Computed properties of ZrTiCl2F2 (P-3m1)

ZrTiCl2F2 was derived from TiClF (P63/mmc; itself a randomly generated crystal) by making a 2 + 2 superlattice of Ti and Zr (0001) planes (on the ordered crystal's own axes).

The geometry is from LDA (GPAW, 600 eV cutoff) under symmetry constraints. Single-point runs followed with PBEsol (VASP). Values from the machine-learned potential SevenNet-l3i5 follow a separate relaxation.

Computing times, on virtual CPUs of a shared server
Method | k-points | One run
LDA (GPAW) | 8×8×2 | 2.3 min on 8 CPUs
PBEsol (VASP) | 8×8×2 | not given
SevenNet-l3i5 | n/a | under 1 s on 1 CPU
One run is the wall time to compute the 12-atom cell from scratch, at fixed geometry with those k-points, plus any analysis of its bands, orbitals and charges, which differs between methods.

A machine-learned potential finds that this structure, once disturbed, distorts and gains at least 167 meV per atom. The density of states is a broadened average over interpolated bands, and can be 20% or more from the value at the Fermi level itself. In a related crystal, the spin moment per atom still moved on a denser k-mesh. LDA often misses the gap of magnetic compounds like this one. The spins were started parallel, and another order may lie lower. The k-mesh alone can make changes of about 3% in the density of states, so its trend here is hardly resolved.

data_ZrTiCl2F2
_symmetry_space_group_name_H-M 'P-3m1'
_symmetry_Int_Tables_number 164
_cell_length_a 4.158
_cell_length_b 4.158
_cell_length_c 16.018
_cell_angle_alpha 90
_cell_angle_beta 90
_cell_angle_gamma 120
loop_
_atom_site_label
_atom_site_fract_x
_atom_site_fract_y
_atom_site_fract_z
F1 0 0 0.244
F2 0 0 0
F3 0 0 0.5
Cl1 0.6667 0.3333 0.1226
Cl2 0.3333 0.6667 0.3717
Zr1 0 0 0.3707
Ti1 0 0 0.1206

Property | Method and value
Formation energy (eV/atom) | LDA gives −2.095, SevenNet-l3i5 gives −1.923
Spin moment per atom (μB) | LDA gives 0.22, PBEsol gives 0.28
Volume per atom (Å³) | LDA gives 19.99, SevenNet-l3i5 gives 22.19
Density of states within 0.4 eV of E_F (states/eV per atom) | LDA gives 0.82, PBEsol gives 0.76

It has no band gap in LDA, and the states at the Fermi level are mainly Ti d and Zr d.

At 0 K, SevenNet-l3i5 finds almost no stiffness against one strain.